Relaxed structures from a DFT study of these cases:
- tetrakis(dimethylamido)hafnium adsorbed on a full inhibitor layer of dichlorodimethylsilane (bound by SiMe2Cl2 + H* → SiC2H6Cl* + HCl; 2.8 per nm²) on amorphous SiO2 with 4.1 OH per nm²
- the reaction O-H* + Hf(NMe2)4 → O-Hf(NMe2)3* + HNMe2 (Hf(NMe2)4 = tetrakis(dimethylamido)hafnium) at a full inhibitor layer of dichlorodimethylsilane (bound by SiMe2Cl2 + H* → SiC2H6Cl* + HCl; 2.8 per nm²) on amorphous SiO2 with 4.1 OH per nm²
- the reaction O-[C2H6ClSi]* + Hf(NMe2)4 → O-Hf(NMe2)3* + [C2H6ClSi]NMe2 (Hf(NMe2)4 = tetrakis(dimethylamido)hafnium) at a full inhibitor layer of dichlorodimethylsilane (bound by SiMe2Cl2 + H* → SiC2H6Cl* + HCl; 2.8 per nm²) on amorphous SiO2 with 4.1 OH per nm²
- tetrakis(dimethylamido)hafnium adsorbed on a full inhibitor layer of dichlorodimethylsilane (bound by SiMe2Cl2 + H* → SiC2H6Cl* + HCl; 2.8 per nm²), less one molecule per cell, on amorphous SiO2 with 4.1 OH per nm²
- the reaction O-H* + Hf(NMe2)4 → O-Hf(NMe2)3* + HNMe2 (Hf(NMe2)4 = tetrakis(dimethylamido)hafnium) at a full inhibitor layer of dichlorodimethylsilane (bound by SiMe2Cl2 + H* → SiC2H6Cl* + HCl; 2.8 per nm²), less one molecule per cell, on amorphous SiO2 with 4.1 OH per nm²
- the reaction O-[C2H6ClSi]* + Hf(NMe2)4 → O-Hf(NMe2)3* + [C2H6ClSi]NMe2 (Hf(NMe2)4 = tetrakis(dimethylamido)hafnium) at a full inhibitor layer of dichlorodimethylsilane (bound by SiMe2Cl2 + H* → SiC2H6Cl* + HCl; 2.8 per nm²), less one molecule per cell, on amorphous SiO2 with 4.1 OH per nm²

They can include metastable forms and reference structures, such as a clean host or a free molecule. Learned potentials proposed many of the starting structures, and made any amorphous part.

A slab (C16Cl4H56HfN4O60Si33), relaxed in r2SCAN+rVV10 with the first 34 atoms held:
174
Lattice="12.0481 0 0 -0.1842 12.0409 0 0 0 32.5" pbc="T T F"
H 6.495 8.504 6
H 1.397 2.37 6.221
H 5.891 4.253 6.189
H 11.44 11.547 6.236
O 0.269 11.591 6.618
O 0.771 2.226 6.933
O 8.161 3.645 7.092
H 10.633 4.226 7.212
Si 6.606 3.958 7.436
Si 6.571 8.685 7.449
Si 0.771 0.764 7.654
O 7.192 10.182 7.744
H 2.94 4.14 7.884
Si 9.444 3.98 8.027
O 5.941 2.668 8.148
O 7.549 7.546 8.092
O 5.076 8.57 8.086
O 2.237 0.405 8.21
O 6.488 5.182 8.481
O 9.145 0.083 8.704
O 11.695 0.874 8.784
O 9.067 5.368 8.81
O 3.884 10.753 8.875
O 9.703 2.679 8.951
Si 7.654 6.183 8.968
Si 7.948 10.878 9.001
Si 3.326 0.06 9.347
Si 10.2 1.178 9.301
Si 4.285 9.267 9.312
O 8.806 9.659 9.647
O 2.968 8.441 9.835
O 6.863 11.426 10.101
O 5.329 9.28 10.562
O 2.308 11.819 10.685
Si 3.021 4.312 9.333
O 3.051 5.904 9.49
O 4.479 1.16 9.667
Si 5.367 2.515 9.664
O 4.377 3.736 9.995
O 1.792 3.643 10.154
O 7.294 6.477 10.508
Si 2.857 7.035 10.598
O 6.559 2.661 10.775
O 10.336 1.072 10.9
Si 9.214 9.474 11.206
O 1.406 6.798 11.289
O 10.697 10.023 11.432
O 11.741 3.241 11.554
O 4.119 7.068 11.63
Si 1.307 3.334 11.669
O 9.027 7.959 11.721
Si 7.122 11.465 11.728
Si 10.496 2.3 11.939
O 9.086 3.153 11.857
Si 7.663 7.106 11.94
Si 4.969 8.435 11.942
O 7.951 0.862 11.987
Si 7.614 2.425 11.981
Si 1.995 0.33 12.114
O 8.209 10.355 12.1
O 2.007 1.962 12.198
O 0.284 11.912 12.264
O 6.422 7.996 12.507
O 1.659 4.591 12.663
Si 1.123 6.132 12.745
Si 11.47 10.634 12.707
O 3.99 9.332 12.859
O 5.969 11.281 12.859
O 7.947 5.925 12.99
O 0.417 9.426 13.115
O 2.696 11.647 13.248
O 11.64 6.162 13.3
O 10.776 1.777 13.43
H 5.261 4.847 13.434
O 7.103 2.768 13.476
H 9.334 3.837 13.697
O 1.879 7.162 13.765
O 10.453 11.189 13.858
Si 3.326 10.331 13.955
Si 1.13 8.538 14.264
C 4.825 4.677 14.421
H 3.782 4.999 14.374
Si 10.295 0.632 14.478
Si 8.507 5.7 14.489
Si 5.911 11.361 14.509
H 4.846 3.606 14.629
O 9.281 4.269 14.56
O 8.723 0.934 14.677
Si 7.408 1.877 14.834
Si 11.218 6.616 14.832
O 9.619 6.822 14.869
O 2.26 9.505 14.869
O 6.166 0.861 14.979
O 4.459 10.836 14.959
O -0.094 8.033 15.201
O 7.003 10.459 15.284
Cl 5.021 7.616 15.459
O 7.314 5.731 15.562
Si 5.678 5.661 15.731
O 11.066 0.802 15.869
H 2.419 4.046 15.945
O 11.735 5.54 15.902
O 7.413 2.815 16.142
H 8.122 3.466 16.163
Cl 1.908 0.383 16.421
H 1.057 3.051 16.425
H 9.287 8.865 16.48
H 2.431 7.088 16.626
H 11.483 9.864 16.55
C 1.72 3.848 16.762
H 7.913 7.803 16.785
Si 7.223 10.14 16.893
Si 11.994 0.221 17.087
Si 0.742 5.357 17.145
C 8.392 8.735 17.088
H 4.244 2.105 17.352
H 4.803 10.418 17.401
C 11.533 10.477 17.449
C 5.277 5.189 17.462
C 1.76 6.867 17.461
H 2.293 3.476 17.612
H 4.209 4.993 17.565
H 1.133 7.74 17.643
H 5.822 4.285 17.742
Cl 8.133 11.839 17.699
H 5.946 1.85 17.77
H 5.413 8.862 17.948
C 5.656 9.922 17.863
H 4.764 0.552 18.003
H 10.608 10.343 18.01
C 4.924 1.636 18.079
H 8.691 8.639 18.134
H 0.315 10.111 18.06
H 5.546 5.982 18.161
H 2.38 6.703 18.346
H 11.906 2.322 18.414
H 8.855 2.911 18.544
C 11.755 1.259 18.59
H 8.233 5.387 18.552
Cl 11.64 5.044 18.836
H 5.793 10.331 18.866
H 10.733 1.121 18.953
H 2.571 2.115 19.341
H 0.39 0.94 19.379
N 4.694 2.109 19.425
C 8.561 2.913 19.605
C 7.983 5.24 19.616
H 8.208 1.903 19.844
C 3.4 1.722 19.948
N 7.532 3.895 19.882
H 3.209 4.722 19.889
H 7.208 5.962 19.885
H 3.281 0.628 19.988
H 9.472 3.096 20.196
H 8.89 5.486 20.188
H 3.589 6.367 20.43
Hf 5.813 3.198 20.714
C 3.504 5.318 20.756
H 3.257 2.105 20.968
N 4.747 4.833 21.309
H 2.68 5.277 21.486
H 4.976 0.496 22.076
H 5.3 6.65 22.244
N 6.373 2.046 22.308
C 5.143 5.587 22.48
C 5.81 0.781 22.722
H 6.37 12.01 22.678
H 7.936 3.365 22.791
H 6.082 5.202 22.89
C 7.485 2.434 23.15
H 8.278 1.67 23.154
H 4.39 5.536 23.28
H 5.435 0.817 23.756
H 7.179 2.591 24.195

A slab (C16Cl4H56HfN4O60Si33), relaxed in r2SCAN+rVV10 with the first 34 atoms held:
174
Lattice="12.0481 0 0 -0.1842 12.0409 0 0 0 32.5" pbc="T T F"
H 6.495 8.504 6
H 1.397 2.37 6.221
H 5.891 4.253 6.189
H 11.44 11.547 6.236
O 0.269 11.591 6.618
O 0.771 2.226 6.933
O 8.161 3.645 7.092
H 10.633 4.226 7.212
Si 6.606 3.958 7.436
Si 6.571 8.685 7.449
Si 0.771 0.764 7.654
O 7.192 10.182 7.744
H 2.94 4.14 7.884
Si 9.444 3.98 8.027
O 5.941 2.668 8.148
O 7.549 7.546 8.092
O 5.076 8.57 8.086
O 2.237 0.405 8.21
O 6.488 5.182 8.481
O 9.145 0.083 8.704
O 11.695 0.874 8.784
O 9.067 5.368 8.81
O 3.884 10.753 8.875
O 9.703 2.679 8.951
Si 7.654 6.183 8.968
Si 7.948 10.878 9.001
Si 3.326 0.06 9.347
Si 10.2 1.178 9.301
Si 4.285 9.267 9.312
O 8.806 9.659 9.647
O 2.968 8.441 9.835
O 6.863 11.426 10.101
O 5.329 9.28 10.562
O 2.308 11.819 10.685
Si 3.016 4.305 9.327
O 3.045 5.9 9.466
O 4.473 1.161 9.661
Si 5.359 2.515 9.66
O 4.372 3.739 9.991
O 1.792 3.626 10.143
O 7.293 6.476 10.506
Si 2.863 7.026 10.577
O 6.534 2.647 10.776
O 10.342 1.098 10.904
Si 9.192 9.475 11.216
O 1.407 6.79 11.26
O 11.725 3.289 11.533
O 10.669 10.027 11.481
O 4.125 7.049 11.608
Si 1.292 3.326 11.655
O 9.012 7.959 11.736
Si 7.112 11.487 11.723
O 9.042 3.182 11.755
Si 10.453 2.371 11.91
Si 7.666 7.075 11.948
Si 4.977 8.413 11.935
O 7.932 0.881 12.028
Si 7.601 2.456 11.978
Si 1.99 0.31 12.119
O 8.181 10.358 12.101
O 1.967 1.943 12.196
O 0.295 11.862 12.308
O 6.416 7.957 12.521
O 1.684 4.582 12.642
Si 1.152 6.122 12.716
Si 11.415 10.643 12.771
O 5.927 11.29 12.817
O 3.996 9.291 12.871
O 7.973 5.873 12.97
O 2.712 11.62 13.239
O 11.666 6.132 13.274
O 0.265 9.397 13.28
O 10.756 1.851 13.401
O 7.07 2.829 13.463
O 1.894 7.175 13.719
H 4.873 4.654 13.781
O 10.399 11.275 13.885
Si 3.34 10.306 13.953
Si 1.125 8.497 14.311
Si 10.273 0.739 14.469
Si 8.496 5.63 14.475
Si 5.905 11.389 14.462
O 9.208 4.169 14.623
O 8.713 1.043 14.724
Si 7.367 1.944 14.821
C 4.665 4.489 14.841
Si 11.226 6.537 14.798
O 9.628 6.758 14.836
O 6.145 0.889 14.925
O 2.259 9.493 14.871
H 10.095 4.132 15.001
H 3.608 4.713 15.007
O 4.483 10.811 14.951
H 4.829 3.435 15.069
O 7.061 10.526 15.199
O -0.002 7.852 15.305
O 7.261 5.724 15.494
Cl 4.882 7.507 15.594
O 11.092 0.967 15.838
O 11.611 5.306 15.789
Si 5.677 5.607 15.905
H 11.265 10.123 16.021
Cl 1.977 0.753 16.231
O 7.273 2.828 16.17
H 8.019 3.418 16.318
H 9.229 8.775 16.517
H 7.756 7.812 16.649
Si 7.269 10.216 16.804
Si 0.065 0.279 16.913
C 11.738 10.481 16.935
C 8.272 8.691 17.035
H 0.651 9.982 17.047
H 1.439 3.411 17.178
Si 11.761 5.161 17.424
H 2.117 5.014 17.475
H 5.027 9.441 17.469
H 5.147 11.197 17.589
Cl 8.422 11.757 17.622
C 5.599 5.292 17.722
C 5.687 10.262 17.749
C 1.317 4.324 17.763
H 11.097 10.19 17.77
H 5.231 1.666 17.971
Cl 10.143 3.982 17.989
H 6.057 4.33 17.953
H 10.658 7.287 18.016
H 0.37 7.447 18.032
H 4.567 5.273 18.08
H 8.465 8.546 18.101
H 6.132 6.077 18.264
C 11.588 6.784 18.287
H 2.719 9.088 18.476
H 2.547 10.848 18.526
C 11.941 0.985 18.609
H 0.144 2.041 18.668
H 1.447 4.085 18.819
H 5.916 10.184 18.815
H 2.928 2.046 18.852
H 6.413 0.873 19.018
H 10.919 0.853 18.969
C 5.558 1.552 19.016
C 2.431 9.938 19.119
H 0.565 0.435 19.273
H 5.915 2.539 19.351
H 11.589 6.633 19.369
H 1.362 9.812 19.358
N 4.494 1.059 19.865
C 3.359 1.958 19.859
H 3.64 2.972 20.189
N 3.233 10.003 20.314
H 2.57 1.601 20.529
H 7.771 9.621 20.474
H 3.469 7.914 20.584
H 8.211 0.022 20.918
H 6.266 8.822 20.966
C 3.109 8.807 21.12
Hf 4.394 11.479 21.091
C 6.98 9.602 21.241
H 2.066 8.615 21.417
N 6.319 10.879 21.351
H 6.899 0.871 21.74
C 7.241 11.95 21.68
H 3.697 8.894 22.043
H 7.456 9.305 22.187
H 1.598 11.652 22.192
H 7.732 11.786 22.651
N 3.554 11.96 22.892
C 2.121 11.996 23.09
H 1.946 0.97 23.32
H 5.53 0.266 23.931
H 1.808 11.346 23.922
C 4.45 0.315 24.087
H 4.201 1.345 24.39
H 4.025 11.702 24.939

A slab (C16Cl4H56HfN4O60Si33), relaxed in r2SCAN+rVV10 with the first 34 atoms held:
174
Lattice="12.0481 0 0 -0.1842 12.0409 0 0 0 32.5" pbc="T T F"
H 6.495 8.504 6
H 1.397 2.37 6.221
H 5.891 4.253 6.189
H 11.44 11.547 6.236
O 0.269 11.591 6.618
O 0.771 2.226 6.933
O 8.161 3.645 7.092
H 10.633 4.226 7.212
Si 6.606 3.958 7.436
Si 6.571 8.685 7.449
Si 0.771 0.764 7.654
O 7.192 10.182 7.744
H 2.94 4.14 7.884
Si 9.444 3.98 8.027
O 5.941 2.668 8.148
O 7.549 7.546 8.092
O 5.076 8.57 8.086
O 2.237 0.405 8.21
O 6.488 5.182 8.481
O 9.145 0.083 8.704
O 11.695 0.874 8.784
O 9.067 5.368 8.81
O 3.884 10.753 8.875
O 9.703 2.679 8.951
Si 7.654 6.183 8.968
Si 7.948 10.878 9.001
Si 3.326 0.06 9.347
Si 10.2 1.178 9.301
Si 4.285 9.267 9.312
O 8.806 9.659 9.647
O 2.968 8.441 9.835
O 6.863 11.426 10.101
O 5.329 9.28 10.562
O 2.308 11.819 10.685
Si 3.013 4.305 9.326
O 3.042 5.9 9.463
O 4.473 1.161 9.662
Si 5.358 2.516 9.66
O 4.37 3.739 9.992
O 1.788 3.625 10.143
O 7.297 6.475 10.508
Si 2.865 7.026 10.575
O 6.535 2.654 10.771
O 10.343 1.098 10.904
Si 9.195 9.478 11.216
O 1.41 6.791 11.26
O 11.728 3.284 11.542
O 10.671 10.036 11.481
O 4.129 7.046 11.604
Si 1.294 3.324 11.658
O 9.018 7.961 11.737
Si 7.111 11.488 11.724
O 9.043 3.184 11.754
Si 10.451 2.37 11.913
Si 7.673 7.075 11.949
Si 4.981 8.409 11.934
O 7.927 0.885 12.02
Si 7.6 2.461 11.973
Si 1.997 0.31 12.122
O 8.182 10.36 12.102
O 1.975 1.943 12.197
O 0.301 11.864 12.321
O 6.42 7.953 12.521
O 1.688 4.583 12.642
Si 1.156 6.122 12.714
Si 11.415 10.646 12.775
O 5.933 11.289 12.827
O 4.005 9.283 12.877
O 7.985 5.874 12.973
O 2.731 11.615 13.229
O 11.67 6.134 13.271
O 0.263 9.396 13.283
O 10.744 1.847 13.404
O 7.06 2.838 13.454
O 1.9 7.177 13.717
H 4.89 4.711 13.762
O 10.393 11.274 13.887
Si 3.348 10.303 13.954
Si 1.128 8.498 14.31
Si 10.245 0.737 14.466
Si 8.504 5.633 14.481
Si 5.904 11.397 14.472
O 9.207 4.168 14.633
O 8.683 1.037 14.704
Si 7.347 1.951 14.812
C 4.668 4.534 14.817
Si 11.237 6.534 14.798
O 9.64 6.755 14.842
O 6.118 0.903 14.92
O 2.262 9.493 14.869
H 4.817 3.476 15.033
H 10.092 4.128 15.017
H 3.612 4.77 14.975
O 4.487 10.805 14.96
O 7.065 10.556 15.223
O 0.005 7.852 15.307
O 7.269 5.737 15.498
Cl 4.905 7.538 15.628
O 11.631 5.301 15.782
O 11.028 0.97 15.854
Si 5.684 5.626 15.906
H 11.279 10.115 16.03
Cl 1.911 0.753 16.074
O 7.261 2.834 16.162
H 8.005 3.43 16.3
H 9.252 8.807 16.449
H 7.795 7.841 16.686
Si 7.3 10.243 16.825
Si 0.049 0.291 16.886
C 11.73 10.495 16.946
C 8.329 8.729 17.025
H 1.473 3.385 17.128
H 0.644 10.002 17.087
H 2.166 4.982 17.419
Si 11.814 5.155 17.415
H 5.016 9.531 17.412
H 4.759 1.491 17.663
C 1.368 4.296 17.721
C 5.601 5.276 17.716
Cl 8.418 11.799 17.658
H 11.074 10.218 17.774
C 5.73 10.261 17.79
H 5.262 11.247 17.767
H 5.997 4.28 17.919
Cl 10.182 4.014 18.013
H 10.764 7.306 18.008
H 0.479 7.429 18.009
H 4.574 5.321 18.083
H 8.585 8.605 18.08
H 2.874 9.569 18.234
H 6.192 6.009 18.27
C 11.686 6.785 18.275
H 3.242 1.217 18.531
C 12.002 1.035 18.571
C 4.216 1.713 18.596
H 0.144 2.105 18.575
H 4.023 2.798 18.608
H 2.198 11.121 18.722
H 1.518 4.049 18.774
H 5.945 10.027 18.835
H 11.008 0.866 18.992
H 6.841 1.79 18.996
C 2.444 10.119 19.088
H 0.688 0.555 19.224
H 11.692 6.637 19.357
H 1.494 9.623 19.355
N 4.939 1.289 19.776
H 4.27 8.316 19.836
C 6.22 1.954 19.889
H 6.098 3.042 20.008
N 3.346 10.183 20.213
C 3.747 8.863 20.639
H 6.772 1.588 20.758
H 2.879 8.247 20.93
H 1.128 2.44 20.999
Hf 3.882 11.988 21.034
H 6.401 10.978 21.082
H 2.865 2.782 21.158
H 4.416 8.918 21.501
H 0.29 0.213 21.625
N 2.323 0.815 21.641
C 2.03 2.232 21.598
C 1.219 0.057 22.196
H 1.259 11.027 22.183
C 6.367 11.078 22.178
H 7.219 11.714 22.461
H 1.847 2.64 22.604
H 6.543 10.076 22.599
N 5.1 11.638 22.605
H 1.008 0.347 23.237
C 5.013 11.809 24.034
H 4.228 0.192 24.303
H 5.98 0.442 24.412
H 5.125 10.851 24.566

A slab (C8Cl4H32O60Si33), relaxed in r2SCAN+rVV10 with the first 34 atoms held:
137
Lattice="12.0481 0 0 -0.1842 12.0409 0 0 0 27.5" pbc="T T F"
H 6.495 8.504 6
H 1.397 2.37 6.221
H 5.891 4.253 6.189
H 11.44 11.547 6.235
O 0.269 11.591 6.618
O 0.771 2.226 6.933
O 8.161 3.645 7.092
H 10.633 4.226 7.212
Si 6.606 3.958 7.436
Si 6.571 8.685 7.449
Si 0.771 0.764 7.654
O 7.192 10.182 7.743
H 2.94 4.14 7.884
Si 9.444 3.98 8.027
O 5.941 2.668 8.148
O 7.549 7.546 8.092
O 5.076 8.57 8.086
O 2.237 0.405 8.21
O 6.488 5.182 8.481
O 9.145 0.083 8.704
O 11.695 0.874 8.784
O 9.067 5.368 8.81
O 3.884 10.753 8.875
O 9.703 2.679 8.951
Si 7.654 6.183 8.968
Si 7.948 10.878 9
Si 3.326 0.06 9.347
Si 10.2 1.178 9.301
Si 4.285 9.267 9.312
O 8.806 9.659 9.647
O 2.968 8.441 9.835
O 6.863 11.426 10.101
O 5.329 9.28 10.562
O 2.308 11.819 10.685
Si 3.015 4.307 9.326
O 3.043 5.901 9.471
O 4.473 1.161 9.662
Si 5.358 2.516 9.659
O 4.37 3.738 9.992
O 1.788 3.628 10.14
O 7.3 6.476 10.509
Si 2.861 7.028 10.581
O 6.54 2.654 10.767
O 10.346 1.094 10.905
Si 9.198 9.482 11.215
O 1.405 6.79 11.266
O 11.731 3.284 11.541
O 10.674 10.042 11.474
O 4.124 7.052 11.611
Si 1.3 3.329 11.656
O 9.021 7.967 11.733
Si 7.116 11.489 11.724
O 9.048 3.186 11.761
Si 10.455 2.366 11.905
Si 7.675 7.083 11.949
Si 4.979 8.414 11.936
O 7.937 0.886 12.013
Si 7.601 2.459 11.972
Si 1.996 0.316 12.119
O 8.188 10.364 12.101
O 1.982 1.949 12.193
O 0.294 11.886 12.308
O 6.42 7.959 12.519
O 1.69 4.584 12.641
Si 1.153 6.122 12.724
Si 11.419 10.659 12.764
O 5.938 11.294 12.826
O 4.004 9.293 12.875
O 7.993 5.89 12.977
O 2.715 11.621 13.235
O 11.671 6.114 13.296
O 0.279 9.417 13.267
O 10.735 1.884 13.418
O 7.057 2.828 13.45
H 4.917 4.737 13.721
O 1.891 7.184 13.721
O 10.399 11.292 13.874
Si 3.343 10.31 13.954
Si 1.124 8.511 14.305
H 10.071 3.956 14.399
Si 10.259 0.745 14.475
Si 8.509 5.636 14.485
Si 5.901 11.403 14.472
O 8.696 1.044 14.712
O 9.175 4.164 14.679
Si 7.355 1.955 14.816
C 4.686 4.537 14.769
Si 11.242 6.538 14.824
O 9.644 6.755 14.848
O 6.126 0.907 14.918
H 3.631 4.777 14.924
O 2.261 9.501 14.87
H 4.822 3.472 14.958
O 4.481 10.818 14.954
O 7.049 10.555 15.235
O -0.009 7.883 15.296
O 7.284 5.718 15.51
Cl 4.925 7.517 15.647
O 11.065 0.963 15.848
O 11.676 5.342 15.821
Si 5.695 5.594 15.897
H 11.446 10.105 16.056
Cl 1.957 0.811 16.197
O 7.273 2.841 16.161
H 8.055 3.378 16.336
H 9.206 8.835 16.509
H 7.751 7.861 16.713
Si 7.254 10.267 16.846
Si 0.068 0.322 16.923
C 11.78 10.525 17.003
C 8.273 8.749 17.068
H 1.466 3.452 17.257
H 0.682 10.061 17.271
Si 11.76 5.184 17.453
H 4.968 9.554 17.461
H 2.11 5.066 17.557
C 5.572 5.203 17.696
H 5.184 11.295 17.678
Cl 8.375 11.828 17.658
C 1.318 4.364 17.836
C 5.666 10.321 17.792
H 11.035 10.257 17.756
H 5.972 4.207 17.892
Cl 10.136 4.014 18.005
H 4.534 5.23 18.03
H 10.624 7.301 17.999
H 0.331 7.484 18.061
H 8.513 8.619 18.126
H 6.136 5.931 18.283
C 11.552 6.813 18.302
C 11.948 1.056 18.605
H 0.091 2.125 18.635
H 1.433 4.133 18.896
H 5.881 10.175 18.853
H 10.942 0.879 18.991
H 0.613 0.559 19.268
H 11.521 6.674 19.385

A slab (C8Cl4H32O60Si33), relaxed in r2SCAN+rVV10 with the first 34 atoms held:
137
Lattice="12.0481 0 0 -0.1842 12.0409 0 0 0 27.5" pbc="T T F"
H 6.495 8.504 6
H 1.397 2.37 6.221
H 5.891 4.253 6.189
H 11.44 11.547 6.235
O 0.269 11.591 6.618
O 0.771 2.226 6.933
O 8.161 3.645 7.092
H 10.633 4.226 7.212
Si 6.606 3.958 7.436
Si 6.571 8.685 7.449
Si 0.771 0.764 7.654
O 7.192 10.182 7.743
H 2.94 4.14 7.884
Si 9.444 3.98 8.027
O 5.941 2.668 8.148
O 7.549 7.546 8.092
O 5.076 8.57 8.086
O 2.237 0.405 8.21
O 6.488 5.182 8.481
O 9.145 0.083 8.704
O 11.695 0.874 8.784
O 9.067 5.368 8.81
O 3.884 10.753 8.875
O 9.703 2.679 8.951
Si 7.654 6.183 8.968
Si 7.948 10.878 9
Si 3.326 0.06 9.347
Si 10.2 1.178 9.301
Si 4.285 9.267 9.312
O 8.806 9.659 9.647
O 2.968 8.441 9.835
O 6.863 11.426 10.101
O 5.329 9.28 10.562
O 2.308 11.819 10.685
Si 3.022 4.311 9.331
O 3.047 5.903 9.484
O 4.478 1.161 9.666
Si 5.366 2.515 9.663
O 4.379 3.739 9.994
O 1.798 3.636 10.152
O 7.298 6.475 10.51
Si 2.857 7.032 10.593
O 6.559 2.66 10.771
O 10.33 1.071 10.901
Si 9.209 9.477 11.209
O 1.405 6.798 11.283
O 10.689 10.029 11.445
O 11.741 3.241 11.538
O 4.12 7.06 11.623
Si 1.306 3.329 11.666
O 9.022 7.963 11.727
Si 7.117 11.469 11.725
O 9.081 3.158 11.849
Si 10.492 2.308 11.929
Si 7.663 7.102 11.946
Si 4.969 8.427 11.94
O 7.941 0.866 12.003
Si 7.609 2.432 11.982
Si 1.996 0.325 12.117
O 8.202 10.358 12.101
O 2.004 1.957 12.201
O 0.285 11.909 12.273
O 6.417 7.986 12.514
O 1.654 4.589 12.657
Si 1.119 6.131 12.738
Si 11.456 10.644 12.724
O 5.951 11.277 12.838
O 3.988 9.312 12.866
O 7.953 5.926 13
O 0.389 9.431 13.149
O 2.7 11.634 13.246
O 11.632 6.163 13.285
O 10.776 1.797 13.423
O 7.093 2.794 13.47
H 5.173 4.846 13.519
H 9.344 3.83 13.71
O 1.874 7.162 13.757
O 10.437 11.217 13.864
Si 3.328 10.318 13.958
Si 1.124 8.531 14.275
Si 10.289 0.664 14.48
C 4.78 4.646 14.518
H 3.731 4.953 14.519
Si 8.502 5.688 14.502
Si 5.906 11.372 14.486
O 9.263 4.252 14.576
O 8.722 0.985 14.692
H 4.826 3.571 14.699
Si 7.387 1.901 14.83
Si 11.223 6.593 14.826
O 6.148 0.876 14.942
O 9.623 6.8 14.892
O 2.261 9.496 14.875
O 4.471 10.819 14.955
O -0.087 8.003 15.218
O 7.032 10.509 15.258
O 7.303 5.728 15.567
Cl 4.969 7.568 15.589
Si 5.679 5.622 15.803
O 11.077 0.843 15.862
O 11.771 5.491 15.853
O 7.341 2.818 16.153
H 8.081 3.425 16.248
H 2.504 4.165 16.339
Cl 1.933 0.442 16.357
H 11.445 9.911 16.438
H 1.149 3.073 16.545
H 9.177 8.824 16.55
H 7.735 7.852 16.82
Si 7.214 10.245 16.881
Si 12.03 0.238 17.048
C 1.689 3.893 17.016
H 2.231 7.15 16.972
C 8.26 8.754 17.135
Si 0.577 5.34 17.244
C 11.582 10.48 17.357
H 4.919 9.514 17.47
C 5.375 5.13 17.553
H 5.661 4.088 17.707
C 1.472 6.888 17.714
H 5.127 11.257 17.685
Cl 8.264 11.866 17.675
H 4.32 5.246 17.807
H 0.787 7.73 17.818
C 5.612 10.286 17.803
H 2.129 3.525 17.944
H 0.407 10.078 17.875
H 10.702 10.33 17.984
H 5.958 5.757 18.23
H 8.53 8.651 18.189
H 11.938 2.301 18.422
C 11.824 1.232 18.586
Cl 11.222 4.968 18.723
H 1.976 6.74 18.672
H 5.818 10.143 18.867
H 10.826 1.06 18.996
H 0.508 0.918 19.333
